Relaxed surfaces of Gd4Bi2O9 (I4/m)

Miller indices refer to the conventional cell with roughly a = 13.6 Å, c = 5.5 Å. A slab's termination, or an adsorbate's site, needn't be the most stable one. Unless it was free, the lattice is the bulk crystal's, which may come from another functional.

A (110) slab with O beyond the crystal's formula (Bi14Gd28O64), relaxed in r2SCAN:
106
Lattice="10.0503 0 0 -3.1594 10.818 0 0 0 31.1742" pbc="T T F"
Bi 1.805 0.324 7.81
Bi 4.912 10.598 7.921
Bi 6.436 5.065 8.06
O 6.057 0.263 8.231
O 5.309 3.301 8.393
O 4.53 5.882 8.494
O 1.68 2.155 8.732
O -2.831 10.045 8.81
Gd 3.275 4.028 9.138
O -0.141 10.261 9.213
O 1.097 4.871 9.336
Gd 1.991 9.34 9.348
O 8.467 1.216 9.401
O 0.499 7.502 9.366
O 4.58 9.239 9.443
O 7.727 3.957 9.52
O 6.965 6.621 9.658
Gd -0.216 3.043 9.789
Gd -1.517 8.252 9.816
Gd 6.131 1.922 10.023
Gd 4.677 7.114 10.426
O 3.989 2.631 10.735
O 5.08 0.009 10.945
O 3.341 5.333 10.94
O 2.654 8.032 11.031
Gd 6.091 10.539 11.084
Gd 1.222 6.239 11.252
Gd 2.89 0.739 11.351
Gd 7.626 5.183 11.385
O 0.569 1.642 11.48
O -1.803 9.659 11.595
O -0.378 4.215 11.744
O -1.085 7.033 11.723
O 6.445 3.248 12.062
O 7.521 0.642 12.186
O 5.179 8.736 12.224
O 5.709 6.014 12.261
Gd 4.196 4.071 12.608
Gd 2.852 9.607 12.663
O 2.728 2.185 13.216
Bi 0.727 3.026 13.215
O 0.405 10.298 13.216
O 1.877 4.815 13.273
O 1.081 7.645 13.312
Bi -0.838 8.545 13.28
Bi 7.122 2.067 13.717
Bi 5.534 7.41 13.876
O 6.066 0.31 14.55
O 5.216 2.903 14.523
O 4.337 5.674 14.547
O 3.664 8.307 14.549
Gd 3.902 1.067 14.843
Gd 2.237 6.476 14.832
Gd 4.504 4.194 16.293
Gd 3.023 9.635 16.361
O 3.144 2.378 16.565
O 1.645 7.809 16.639
O 0.915 10.426 16.623
O 2.349 5 16.69
Bi 1.32 3.253 17.449
Bi -0.245 8.668 17.356
O 4.932 5.816 17.841
Bi 6.106 7.634 17.783
O 6.54 0.448 17.935
Bi 7.689 2.233 17.862
O 5.676 3.067 17.876
O 4.144 8.422 17.929
Gd 2.536 6.575 18.545
Gd 4.267 1.161 18.562
O -0.456 10.052 18.947
O 2.089 2.043 19.041
O 0.224 7.341 18.973
O 1.022 4.561 19.178
O 8.856 1.149 19.313
O 6.461 9.161 19.309
O 7.165 6.501 19.372
O 7.836 3.662 19.566
Gd 0.814 0.241 19.728
Gd 5.622 4.605 19.711
Gd -0.868 5.566 19.966
Gd 4.067 9.898 19.996
O 3.569 5.382 20.241
O 2.587 8.054 20.239
O 1.852 10.728 20.283
O 4.51 2.704 20.387
Gd 2.398 3.471 20.916
Gd 0.595 8.956 20.921
Gd 6.947 7.958 21.184
Gd 8.508 2.308 21.334
O 7.301 0.586 21.637
O 0.637 1.72 21.563
O 4.943 8.514 21.634
O -1.806 9.853 21.57
O -0.862 7.125 21.657
O 5.987 5.836 21.895
Gd 3.463 6.915 21.884
Gd 5.207 1.317 22.012
O -1.181 4.529 22.16
O 1.756 5.163 22.327
O 3.073 2.034 22.718
O 6.604 2.988 22.689
O 1.592 7.891 22.819
O 0.532 10.569 22.864
Bi 1.648 0.526 23.101
Bi 7.115 4.832 23.299
Bi 0.316 6.297 23.255

A (110) slab with Bi2Gd4O8 beyond the crystal's formula (Bi14Gd28O62, net moment 2 μB), relaxed in r2SCAN:
104
Lattice="10.0503 0 0 3.1594 10.818 0 0 0 31.1742" pbc="T T F"
Bi 3.833 4.862 7.506
Bi 8.662 0.338 7.955
O 6.72 0.793 8.032
Bi 9.809 5.918 8.123
O 3.363 3.175 8.548
O 7.895 5.035 8.475
O 8.728 7.702 8.525
Gd 4.888 1.41 9.105
O 4.392 5.876 9.219
Gd 6.703 6.909 9.268
O 5.22 8.569 9.43
O 2.82 0.698 9.521
O 9.337 1.651 9.462
O 11.81 9.734 9.504
O 10.266 4.367 9.669
O 11.111 6.949 9.674
Gd 1.53 2.424 9.802
Gd 3.222 7.88 9.897
Gd 8.003 3.681 10.313
Gd 9.588 8.793 10.366
O 5.806 2.747 10.598
O 8.385 10.731 10.704
O 6.688 5.427 10.982
O 7.538 8.082 10.988
Gd 6.085 9.913 11.067
Gd 9.284 0.231 11.368
Gd 4.619 4.61 11.38
Gd 11.027 5.57 11.416
O 2.392 3.679 11.536
O 3.112 6.486 11.728
O 3.665 9.178 11.75
O 1.173 1.254 11.798
O 8.126 2.062 12.167
O 9.049 4.663 12.237
O 9.904 7.404 12.302
O 10.612 10.075 12.251
Gd 5.922 1.187 12.494
Gd 7.574 6.615 12.712
O 3.607 0.47 13.054
Bi 2.488 2.252 13.206
O 4.541 3.075 13.169
O 5.949 8.485 13.201
O 5.233 5.858 13.321
Bi 4.014 7.672 13.314
Bi 8.777 3.254 13.843
Bi 10.334 8.764 13.912
O 9.139 10.506 14.491
O 6.924 2.417 14.604
O 8.446 7.874 14.619
O 7.736 5.024 14.653
Gd 7.034 9.69 14.754
Gd 5.568 4.249 14.863
Gd 6.058 1.16 16.299
Gd 7.75 6.537 16.408
O 3.89 0.385 16.51
O 6.338 8.352 16.542
O 4.702 2.991 16.558
O 5.645 5.721 16.671
Bi 2.848 2.155 17.32
Bi 4.45 7.463 17.251
Bi 10.771 8.556 17.849
O 9.551 10.37 17.842
O 7.084 2.334 17.993
Bi 9.137 3.157 17.957
O 8.837 7.742 17.961
O 8.018 4.939 18.108
Gd 7.211 9.612 18.45
Gd 5.703 4.222 18.669
O 2.577 0.746 18.926
O 4.172 6.152 18.911
O 4.88 8.823 18.859
O 3.499 3.347 18.996
O 10.451 4.155 19.365
O 11.12 7.049 19.413
O 11.672 9.742 19.436
O 9.233 1.729 19.627
Gd 3.758 10.657 19.747
Gd 7.005 0.799 19.783
Gd 2.341 5.178 19.795
Gd 8.701 6.313 20.095
O 7.247 8.144 20.174
O 8.096 10.799 20.18
O 6.399 5.495 20.458
O 5.818 2.662 20.564
Gd 3.622 1.727 20.85
Gd 5.197 7.434 20.795
Gd 11.564 8.347 21.266
Gd 10.094 2.983 21.361
O 1.36 1.041 21.493
O 3.675 9.277 21.489
O 8.804 4.711 21.642
O 2.287 3.758 21.7
O 2.975 6.493 21.658
O 9.566 7.657 21.732
Gd 8.081 9.316 21.894
O 10.389 10.35 21.944
Gd 6.737 4 22.057
O 8.261 2.233 22.612
O 6.057 8.523 22.638
O 3.731 0.374 22.687
Bi 4.977 10.308 23.04
O 4.905 4.613 23.132
Bi 2.963 5.071 23.208
Bi 7.812 0.539 23.653

A (110) slab with Bi2Gd2O7 beyond the crystal's formula (Bi16Gd30O70), relaxed in r2SCAN:
116
Lattice="10.0503 0 0 -3.1594 10.818 0 0 0 36.6612" pbc="T T F"
O 6.207 6.4 9.071
Gd 3.978 6.617 9.63
O 1.916 7.615 9.778
O 2.59 4.951 9.926
Bi 0.724 5.966 10.347
Bi 2.84 0.971 10.4
Bi 6.883 5.157 10.665
Bi 5.265 10.177 10.852
O 4.471 2.065 10.997
O 4.213 8.215 11.102
O 3.328 10.806 11.212
O 4.946 5.378 11.368
O -0.234 10.03 11.499
Gd 1.96 9.062 11.7
Gd 3.263 3.906 11.938
O 1.82 1.893 11.99
O 1.036 4.678 12.141
O 0.4 7.291 12.058
O 7.636 3.699 12.205
O 7.342 6.493 12.179
O 8.735 0.96 12.331
O 6.332 9.165 12.446
Gd -1.526 8.387 12.566
Gd -0.155 2.845 12.701
Gd 6.126 1.625 12.803
Gd 4.76 7.224 13.134
O 1.702 10.702 13.526
O 3.395 5.405 13.645
O 2.704 8.057 13.563
O 4.21 2.675 13.653
Gd 1.27 6.212 14.01
Gd 2.891 0.878 14.114
Gd 7.705 5.172 14.074
Gd 6.149 10.583 14.17
O -1.69 9.756 14.386
O 0.518 1.67 14.549
O -1.076 7.098 14.464
O -0.342 4.243 14.563
O 7.262 0.671 14.816
O 6.588 3.366 14.888
O 5.844 6.114 14.944
O 5.027 8.751 14.99
Gd 4.33 4.166 15.34
Gd 2.677 9.601 15.288
O 1.177 7.732 15.944
O 2.764 2.31 16.006
O 1.944 4.938 15.991
Bi -0.776 8.587 16.015
O 0.429 10.382 16.005
Bi 0.784 3.17 16.126
Bi 7.138 2.056 16.459
Bi 5.555 7.473 16.618
O 6.046 0.317 17.284
O 5.298 2.95 17.298
O 4.43 5.734 17.28
O 3.693 8.344 17.329
Gd 3.927 1.145 17.598
Gd 2.3 6.547 17.578
Gd 4.538 4.261 19.056
Gd 3.006 9.677 19.075
O 1.613 7.879 19.325
O 3.168 2.456 19.358
O 2.42 5.088 19.369
O 0.877 10.49 19.373
Bi -0.25 8.752 20.035
Bi 1.327 3.35 20.194
Bi 7.68 2.236 20.529
O 5.701 3.097 20.648
Bi 6.081 7.637 20.637
O 6.52 0.469 20.664
O 4.875 5.842 20.651
O 4.13 8.493 20.707
Gd 4.137 1.241 21.314
Gd 2.626 6.624 21.363
O 0.277 7.474 21.664
O -0.538 10.112 21.708
O 1.878 2.044 21.769
O 1.2 4.736 21.834
O 8.806 1.163 22.093
O 7.944 3.736 22.109
O 6.383 9.126 22.187
O 6.997 6.468 22.266
Gd 5.574 4.53 22.542
Gd -0.844 5.64 22.483
Gd 0.76 0.235 22.578
Gd 4.036 10.011 22.644
O 5.07 0.001 23.01
O 4.258 2.732 23.002
O 3.598 5.52 23.125
O 2.602 8.168 23.088
Gd 0.544 9.001 23.519
Gd 2.338 3.778 23.849
Gd 8.619 2.559 23.956
Gd 6.832 7.836 24.085
O -1.028 7.057 24.207
O -0.267 4.444 24.322
O 0.827 1.705 24.45
O 7.429 0.725 24.515
O -2.033 9.731 24.47
O 4.906 8.93 24.595
Gd 5.203 1.497 24.717
O 6.645 3.507 24.671
Gd 3.344 7.16 24.949
O 5.539 6.187 25.142
O 3.519 0.027 25.288
O 1.979 5.417 25.443
O 1.093 8.008 25.547
O 3.991 3.339 25.656
Bi 0.041 6.046 25.8
Bi 1.582 0.246 25.988
Bi 5.62 4.435 26.253
Bi 4.58 10.253 26.307
O 5.875 0.449 26.729
O 3.389 8.602 26.875
Gd 1.327 9.602 27.023
O -0.903 9.819 27.579

A (110) slab with Bi2Gd2O5 beyond the crystal's formula (Bi16Gd30O68), relaxed in r2SCAN:
114
Lattice="10.0503 0 0 -3.1594 10.818 0 0 0 33.1629" pbc="T T F"
O 3.46 0.785 7.521
Gd 5.389 1.568 7.618
Bi 1.753 0.562 8.607
O 2.649 5.722 8.618
Bi 0.643 5.903 8.64
O 5.186 3.054 9.046
Bi 6.751 4.895 9.004
Bi 5.121 10.162 9.019
O 6.199 0.361 9.158
O 0.343 7.765 9.543
O 1.676 2.357 9.628
O 3.862 8.653 9.638
Gd 3.322 4.111 10.054
Gd 1.801 9.38 10.124
O 7.827 6.315 10.191
O -0.507 10.407 10.215
O 5.275 5.415 10.298
O 7.669 3.611 10.439
O 8.628 0.891 10.474
O 0.719 4.908 10.477
O 6.4 9.122 10.506
Gd -1.567 8.324 10.766
Gd -0.226 2.889 10.853
Gd 6.146 1.862 11.182
Gd 4.437 7.251 11.336
O 4.058 2.653 11.736
O 1.811 10.816 11.832
O 3.193 5.39 11.944
O 2.314 8.051 11.865
Gd 7.595 5.212 12.202
Gd 6.119 10.523 12.307
Gd 2.862 0.789 12.351
Gd 1.136 6.128 12.469
O 0.584 1.635 12.561
O -1.075 7.079 12.646
O -1.812 9.692 12.694
O -0.486 4.163 12.823
O 7.343 0.737 13.069
O 6.432 3.352 13.052
O 5.743 6.157 13.111
O 4.869 8.762 13.11
Gd 4.229 4.135 13.538
Gd 2.641 9.59 13.595
O 2.743 2.277 14.217
O 0.376 10.337 14.236
Bi 0.705 3.039 14.298
O 1.805 4.873 14.324
O 1.086 7.673 14.326
Bi -0.866 8.555 14.291
Bi 7.091 2.11 14.694
Bi 5.484 7.478 14.774
O 6.007 0.349 15.475
O 5.219 2.963 15.511
O 4.381 5.731 15.486
O 3.613 8.354 15.502
Gd 3.888 1.142 15.848
Gd 2.263 6.523 15.875
Gd 4.587 4.275 17.297
Gd 3.051 9.712 17.27
O 3.255 2.453 17.634
O 1.702 7.88 17.643
O 2.468 5.067 17.67
O 0.933 10.503 17.659
Bi -0.169 8.756 18.371
Bi 1.383 3.307 18.451
O 6.669 0.544 18.82
Bi 7.769 2.377 18.847
O 4.229 8.561 18.819
O 5.732 3.139 18.928
O 4.939 5.897 18.909
Bi 6.181 7.679 18.854
Gd 2.674 6.645 19.55
Gd 4.245 1.281 19.607
O 0.447 7.473 20.035
O -0.428 10.077 20.034
O 2.042 2.064 20.093
O 1.131 4.68 20.075
O 8.961 1.254 20.322
O 7.127 6.542 20.451
O 6.391 9.155 20.499
O 7.89 3.781 20.584
Gd 4.179 10.107 20.676
Gd 5.612 4.627 20.794
Gd -0.804 5.711 20.837
Gd 0.879 0.204 20.943
O 5.281 0.027 21.2
O 3.504 5.418 21.314
O 3.001 8.183 21.28
O 4.416 2.763 21.409
Gd 0.878 8.983 21.809
Gd 2.329 3.554 21.963
Gd 8.7 2.527 22.292
Gd 6.882 7.91 22.38
O -1.085 7.114 22.638
O 7.754 0.509 22.668
O 0.804 1.805 22.706
O -0.155 4.526 22.67
O 3.197 0.002 22.844
O 5.822 5.828 22.93
Gd 3.514 6.854 23.022
O -2.514 9.919 22.955
Gd 5.152 1.305 23.09
O 6.798 3.059 23.517
O 1.453 7.581 23.507
O 4.972 8.469 23.602
O 2.275 5.055 23.987
Bi 1.723 0.522 24.141
O 3.288 2.363 24.098
Bi 0.193 6.072 24.125
Bi 6.721 4.853 24.538
Bi 4.671 10.331 24.505
O 2.664 10.512 24.526
Gd 3.085 3.848 25.526
O 5.014 4.63 25.624

A (110) slab with Bi2Gd2O5 beyond the crystal's formula (Bi16Gd30O68), relaxed in r2SCAN:
114
Lattice="10.0503 0 0 -3.1594 10.818 0 0 0 33.1629" pbc="T T F"
Gd 5.186 1.513 7.793
O 3.228 2.367 8.064
O 0.844 10.552 8.061
Bi 0.592 6.045 8.58
Bi 2.125 0.612 8.689
Bi 6.723 4.956 9.091
Bi 5.166 10.248 9.086
O 6.372 0.437 9.275
O 5.601 3.048 9.279
O 4.787 5.617 9.473
O 3.905 8.65 9.47
Gd 3.444 3.826 10.041
O 1.128 4.669 10.009
O 0.335 7.471 10.039
Gd 1.808 9.443 10.042
O 1.884 1.952 10.38
O -0.5 10.191 10.381
O 8.672 1.001 10.609
O 7.841 3.815 10.617
O 7.154 6.454 10.597
O 6.353 9.225 10.589
Gd -0.094 2.883 10.937
Gd -1.654 8.335 10.96
Gd 4.639 7.217 11.149
Gd 6.367 1.86 11.251
O 5.037 0.021 11.777
O 4.259 2.694 11.785
O 3.333 5.366 11.8
O 2.541 8.09 11.797
Gd 2.891 0.844 12.256
Gd 1.333 6.262 12.328
Gd 7.73 5.206 12.411
Gd 6.139 10.578 12.428
O -0.174 4.311 12.713
O 0.487 1.668 12.812
O -0.99 7.085 12.759
O -1.844 9.671 12.842
O 5.746 6.106 13.134
O 4.952 8.746 13.132
O 7.357 0.709 13.193
O 6.61 3.366 13.195
Gd 4.302 4.203 13.543
Gd 2.72 9.588 13.538
O 2.783 2.331 14.195
O 2.03 4.978 14.227
O 1.237 7.716 14.228
O 0.448 10.356 14.196
Bi 0.829 3.191 14.325
Bi -0.731 8.58 14.357
Bi 7.137 2.078 14.824
Bi 5.557 7.494 14.758
O 6.022 0.343 15.553
O 5.269 2.957 15.555
O 4.49 5.752 15.559
O 3.716 8.375 15.555
Gd 3.901 1.145 15.819
Gd 2.358 6.553 15.844
Gd 4.57 4.261 17.328
Gd 2.953 9.671 17.302
O 3.202 2.449 17.592
O 2.448 5.062 17.593
O 1.594 7.85 17.591
O 0.822 10.472 17.588
Bi 1.334 3.327 18.323
Bi -0.247 8.732 18.389
Bi 7.642 2.214 18.826
Bi 6.042 7.643 18.786
O 6.442 0.427 18.92
O 4.863 5.868 18.95
O 4.074 8.507 18.918
O 5.689 3.075 18.953
Gd 4.17 1.204 19.606
Gd 2.589 6.635 19.606
O 1.862 2.041 19.952
O 1.113 4.696 19.953
O 0.357 7.477 20.012
O -0.432 10.119 20.016
O 7.982 3.737 20.337
O 7.155 6.553 20.303
O 8.641 1.094 20.441
O 6.305 9.141 20.381
Gd 0.741 0.202 20.737
Gd -0.829 5.646 20.719
Gd 3.98 9.958 20.818
Gd 5.579 4.563 20.891
O 5.143 0.043 21.35
O 2.766 8.134 21.345
O 4.211 2.713 21.363
O 3.433 5.386 21.368
Gd 2.103 3.547 21.896
Gd 0.672 9.01 21.997
Gd 8.563 2.524 22.215
Gd 6.965 7.891 22.183
O 0.631 1.594 22.53
O -0.203 4.407 22.539
O -1.042 7.002 22.556
O -1.846 9.773 22.551
O 6.584 3.46 22.768
O 5.81 6.038 22.765
Gd 5.027 1.584 23.109
Gd 3.502 6.784 23.101
O 4.97 8.762 23.092
O 7.342 0.749 23.159
O 1.406 7.578 23.677
O 0.522 10.61 23.671
O 2.869 2.363 23.87
O 2.097 4.973 23.869
Bi 1.747 0.454 24.057
Bi 0.144 5.98 24.06
Bi 6.344 4.799 24.458
Bi 4.716 10.171 24.569
O 5.24 3.046 25.084
O 4.465 5.68 25.085
Gd 3.282 3.9 25.354

A (110) slab with Bi2Gd4O8 beyond the crystal's formula (Bi14Gd28O62, net moment 2 μB), relaxed in r2SCAN:
104
Lattice="5.635 0 0 0 19.2946 0 0 0 31.1742" pbc="T T F"
Bi 2.936 11.533 7.637
Bi 2.253 7.648 7.89
O 0.194 15.965 8.022
Bi 0.036 17.98 8.175
O 1.265 5.893 8.308
O 4.66 12.373 8.327
O 3.517 9.891 8.703
O 1.679 12.282 9.124
Gd 0.101 14.156 9.169
Gd 2.635 4.172 9.272
O 0.99 8.606 9.325
O 4.1 2.442 9.427
O 3.562 7.253 9.41
O 1.379 2.403 9.474
Gd 5.627 10.576 9.599
O 1.407 18.105 9.726
O 4.242 18.054 9.686
Gd 2.795 0.845 10
Gd 5.615 6.48 10.32
O 4.202 14.49 10.683
Gd 2.82 16.363 10.662
O 4.18 4.83 10.811
O 1.336 4.791 10.937
O 1.418 14.565 10.874
Gd 2.806 8.813 11.018
Gd 5.539 2.925 11.128
O 4.245 10.795 11.335
Gd 2.735 12.683 11.355
O 1.348 10.703 11.452
Gd 5.633 18.53 11.627
O 4.172 0.913 11.838
O 1.444 0.905 11.88
O 1.408 7.372 12.043
O 4.308 7.495 12.077
O 1.442 16.903 12.383
O 4.189 16.855 12.366
Gd 2.817 5.333 12.574
Gd 5.614 14.923 12.74
Bi 5.581 11.226 13.094
O 4.217 12.937 13.145
O 4.172 3.363 13.209
O 1.336 12.899 13.175
O 1.481 3.35 13.252
Bi 2.809 1.694 13.411
Bi 0.039 7.575 13.753
Bi 2.805 16.984 14.103
O 1.389 5.988 14.483
O 4.297 6.009 14.467
O 1.437 15.355 14.616
O 4.161 15.355 14.63
Gd 0.012 4.148 14.717
Gd 2.797 13.528 14.926
Gd 2.838 5.776 16.249
O 1.475 3.944 16.544
Gd 5.622 15.149 16.458
O 4.197 3.943 16.556
O 1.338 13.286 16.703
O 4.245 13.307 16.69
Bi 2.83 2.313 17.066
Bi 5.598 11.719 17.421
Bi 2.825 17.6 17.761
O 4.155 15.946 17.925
O 1.416 6.356 18.034
O 4.3 6.392 18.004
O 1.465 15.928 17.968
Bi 0.053 8.069 18.081
Gd 0.02 4.373 18.435
Gd 2.817 13.959 18.602
O 1.446 2.436 18.804
O 4.192 2.391 18.787
O 1.331 11.804 19.095
O 4.229 11.921 19.131
O 1.459 18.383 19.332
O 4.189 18.395 19.289
Gd 0.001 0.767 19.549
O 4.287 8.591 19.725
Gd 2.9 6.612 19.822
O 1.391 8.504 19.841
Gd 0.097 16.369 20.045
Gd 2.83 10.481 20.156
O 4.299 14.503 20.238
O 4.215 4.727 20.303
O 1.455 14.465 20.367
Gd 2.813 2.931 20.509
O 1.431 4.801 20.491
Gd 0.019 12.814 20.855
Gd 2.838 18.452 21.171
O 4.227 1.191 21.449
O 1.392 1.24 21.488
Gd 0.009 8.718 21.577
O 1.536 16.854 21.746
O 4.257 16.895 21.696
O 4.645 10.689 21.85
O 2.07 12.035 21.764
Gd 3.001 15.125 21.902
Gd 5.534 5.135 22.006
O 3.958 7.011 22.052
O 2.121 9.401 22.476
O 0.979 6.918 22.842
O 4.366 13.401 22.865
Bi 5.599 1.313 23.001
O 5.448 3.328 23.157
Bi 3.381 11.644 23.284
Bi 2.7 7.757 23.54

A (110) slab with Gd2O3 beyond the crystal's formula (Bi14Gd30O66), relaxed in r2SCAN:
110
Lattice="10.0503 0 0 -3.1594 10.818 0 0 0 33.1629" pbc="T T F"
Gd 5.263 1.724 7.837
O 3.283 2.44 8.141
O 1.018 10.692 8.087
Bi 2.233 0.615 8.683
O 5.53 3.83 8.902
Bi 7.281 4.908 9.047
Bi 5.261 10.397 9.196
O 6.516 0.83 9.306
O 3.991 8.796 9.521
Gd 3.293 3.819 10.066
Gd 1.816 9.386 10.087
O 1.93 1.915 10.398
O 0.497 7.616 10.372
O -0.421 10.222 10.356
O 1.267 4.617 10.505
O 6.982 6.387 10.489
O 7.934 3.749 10.622
O 6.44 9.267 10.674
O 8.734 1.004 10.794
Gd -1.499 8.316 10.936
Gd 0.033 2.933 11.101
Gd 6.471 1.796 11.447
Gd 4.821 7.475 11.364
O 3.728 5.51 11.549
O 4.347 2.71 11.683
O 5.122 0.013 11.835
O 2.775 8.157 11.901
Gd 1.417 6.313 12.008
Gd 2.986 0.849 12.287
Gd 7.755 5.209 12.466
Gd 6.296 10.608 12.542
O -1.031 7.054 12.773
O -1.653 9.703 12.793
O 0.668 1.668 12.941
O -0.319 4.225 12.958
O 6.634 3.384 13.238
O 5.875 6.194 13.244
O 7.433 0.734 13.295
O 5.114 8.812 13.284
Gd 4.383 4.262 13.46
Gd 2.787 9.608 13.63
O 2.162 5.001 14.005
O 2.993 2.388 14.166
O 1.261 7.747 14.164
Bi -0.668 8.572 14.338
O 0.544 10.381 14.261
Bi 1 3.248 14.394
Bi 7.227 2.139 14.918
Bi 5.606 7.495 14.925
O 4.474 5.751 15.543
O 5.377 2.994 15.63
O 3.722 8.377 15.611
O 6.158 0.393 15.705
Gd 2.342 6.554 15.743
Gd 3.992 1.163 15.834
Gd 4.478 4.242 17.321
O 2.312 5.013 17.45
Gd 2.969 9.67 17.411
O 3.093 2.412 17.524
O 1.589 7.846 17.543
O 0.837 10.473 17.612
Bi 1.243 3.267 18.237
Bi -0.296 8.729 18.23
Bi 7.471 2.158 18.761
Bi 5.979 7.652 18.817
O 4.767 5.843 18.893
O 5.478 3.018 18.988
O 4.049 8.476 18.99
O 6.308 0.405 19.149
Gd 2.524 6.616 19.525
Gd 4.088 1.144 19.694
O 1.836 2.022 19.917
O 1.038 4.672 19.859
O 0.198 7.412 19.87
O -0.564 10.029 19.911
O 8.789 1.182 20.196
O 7.802 3.738 20.213
O 6.964 6.521 20.361
O 6.342 9.17 20.382
Gd -0.985 5.616 20.613
Gd 0.715 0.197 20.689
Gd 5.484 4.557 20.867
Gd 3.895 9.911 21.146
O 3.348 5.393 21.32
O 2.536 8.066 21.253
O 4.124 2.696 21.471
O 1.583 10.714 21.605
Gd 2 3.61 21.708
Gd 0.49 8.749 21.791
Gd 8.437 2.473 22.053
Gd 6.809 7.908 22.219
O -0.264 4.402 22.361
O 0.536 1.656 22.532
O -1.129 6.957 22.481
O 7.204 0.789 22.649
O -1.671 9.837 22.666
O 6.54 3.491 22.757
O 5.732 6.001 22.798
O 4.814 8.608 22.783
Gd 5.177 1.587 23.088
Gd 3.495 6.838 23.067
O 1.32 7.428 23.633
O 1.954 4.576 23.849
Bi 0.05 5.827 23.959
Bi 1.19 0.497 24.107
O 2.94 1.576 24.252
Bi 6.238 4.791 24.472
O 5.187 2.966 25.013
O 4.293 5.531 25.067
Gd 3.208 3.682 25.318

A (110) slab with Bi2O5 beyond the crystal's formula (Bi16Gd28O68), relaxed in r2SCAN:
112
Lattice="10.0503 0 0 -3.1594 10.818 0 0 0 32.6879" pbc="T T F"
O 2.576 7.588 7.983
O 4.386 0.068 8.293
Bi 0.868 6.304 8.308
Bi 2.405 0.367 8.432
Bi 5.283 10.126 8.738
Bi 6.73 4.616 8.82
O 3.513 8.099 8.965
O 5.526 2.935 9.249
O 1.346 4.573 9.288
O 4.913 5.56 9.296
O 9.564 0.778 9.736
O 2.245 1.939 9.811
Gd 3.558 3.85 9.918
Gd 1.827 9.408 9.887
O 0.386 7.296 10.04
O -0.64 9.974 10.128
O 6.184 8.851 10.162
O 3.898 10.588 10.162
O 7.411 6.147 10.262
Gd 0.104 2.836 10.353
O 7.959 3.462 10.375
Gd -1.721 8.128 10.75
Gd 4.617 7.112 10.946
Gd 6.205 1.801 11.079
O 3.278 5.319 11.606
O 2.626 8.052 11.638
O 4.178 2.646 11.712
O 1.71 10.787 11.659
Gd 6.063 10.551 11.891
Gd 2.806 0.777 12.034
Gd 7.817 5.008 12.092
O 0.003 4.294 12.18
Gd 1.297 6.318 12.179
O 0.516 1.635 12.273
O -1.046 6.972 12.607
O -2.008 9.568 12.564
O 5.774 6.049 12.81
O 4.994 8.734 12.84
O 7.445 0.701 12.927
O 6.584 3.305 12.968
Gd 2.758 9.568 13.305
Gd 4.278 4.182 13.373
Bi 0.737 3.153 13.888
O 2.659 2.292 13.973
O 1.187 7.761 14.032
O 0.265 10.356 13.991
O 1.93 4.96 14.072
Bi -0.839 8.559 14.137
Bi 5.585 7.466 14.437
Bi 7.116 2.023 14.591
O 5.952 0.306 15.228
O 5.228 2.929 15.29
O 4.477 5.738 15.273
O 3.732 8.364 15.274
Gd 3.839 1.136 15.569
Gd 2.351 6.562 15.616
Gd 2.966 9.671 17.024
Gd 4.637 4.279 17.071
O 3.248 2.486 17.35
O 2.524 5.109 17.413
O 1.585 7.869 17.368
O 0.84 10.494 17.366
Bi 1.36 3.392 18.049
Bi -0.268 8.766 18.203
Bi 6.155 7.673 18.505
O 6.544 0.455 18.569
O 5.051 5.876 18.649
O 4.13 8.471 18.61
O 5.817 3.123 18.667
Bi 7.739 2.261 18.753
Gd 4.198 1.233 19.266
Gd 2.558 6.665 19.336
O 1.891 2.11 19.672
O 1.031 4.714 19.713
O 0.321 7.499 19.802
O -0.456 10.184 19.829
O 6.362 9.26 20.034
O 7.321 6.663 20.08
O 7.96 3.779 20.367
Gd 0.659 0.407 20.547
O 8.472 1.12 20.462
Gd 4.018 9.914 20.462
Gd 5.67 4.637 20.605
Gd -0.746 5.681 20.75
O 4.297 2.768 20.928
O 5.197 0.095 21.036
O 3.607 5.445 20.981
O 2.69 8.18 21.004
Gd 2.27 3.613 21.56
Gd 0.696 9.122 21.696
Gd 7.038 8.105 21.891
O 0.516 1.949 22.265
Gd 8.372 2.578 22.288
O -2.083 10.083 22.373
O 1.417 5.643 22.478
O 5.955 6.261 22.516
O -0.868 7.38 22.48
O 4.931 8.94 22.602
Gd 4.918 1.565 22.722
O 6.231 3.476 22.828
Gd 3.488 6.825 22.754
O -1.089 4.635 22.905
O 7.128 0.844 23.357
O 2.948 2.478 23.39
O 0.408 10.672 23.351
O 1.797 8.128 23.677
Bi 1.748 0.795 23.82
Bi 0.034 6.105 23.904
Bi 6.068 5.046 24.209
O 4.087 5.342 24.345
Bi 4.444 9.929 24.334
O 2.741 8.635 24.656

A (110) slab with Gd2O3 beyond the crystal's formula (Bi6Gd14O30), relaxed in r2SCAN:
50
Lattice="5.635 0 0 2.8175 9.6473 0 0 0 30.2897" pbc="T T F"
O 5.632 6.336 7.611
Bi 5.637 8.334 7.62
Gd 5.637 4.397 8.76
O 1.365 2.657 8.968
O 4.276 2.657 8.966
O 4.235 8.625 9.164
O 7.041 8.623 9.163
Gd 5.638 1.032 9.45
Gd 2.821 6.875 10.156
O 4.223 5.141 10.348
O 7.052 5.143 10.347
Gd 2.821 3.17 10.594
Gd 5.638 9.041 11.02
O 1.37 1.097 11.329
O 4.269 1.1 11.328
O 4.191 7.484 11.915
O 7.088 7.487 11.915
Gd 5.639 5.454 12.167
O 1.361 3.514 12.687
O 4.282 3.516 12.688
Bi 5.638 1.856 12.84
Bi 2.821 7.562 13.6
O 4.184 5.986 14.21
O 7.093 5.984 14.204
Gd 2.821 4.128 14.311
Gd 5.64 5.501 15.964
O 1.368 3.645 16.068
O 4.277 3.645 16.067
Bi 5.64 2.067 16.675
Bi 2.823 7.774 17.434
O 4.181 6.117 17.587
O 7.102 6.114 17.587
Gd 2.823 4.176 18.108
O 1.374 2.143 18.359
O 4.271 2.145 18.36
O 4.191 8.534 18.945
O 7.089 8.529 18.946
Gd 2.824 0.589 19.254
Gd 5.645 6.46 19.68
O 1.411 4.486 19.93
O 4.24 4.49 19.924
Gd 5.64 2.755 20.119
Gd 2.825 8.598 20.825
O 1.424 1.011 21.113
O 4.229 1 21.109
O 4.189 6.973 21.307
O 7.1 6.973 21.308
Gd 2.829 5.233 21.515
Bi 2.831 1.296 22.654
O 2.855 3.293 22.663
